Relaxed crystal structures

CuHg2Te3 (Imm2), relaxed in r2SCAN+rVV10:
{"group": "Imm2", "cell": {"a": 4.4, "b": 13.331, "c": 6.277}, "sites": [["Cu", "2a", 0, 0, 0], ["Hg", "4d", 0, 0.3363, 0.0183], ["Te", "2b", 0, 0.5, 0.2971], ["Te", "4d", 0, 0.1536, 0.2382]]}
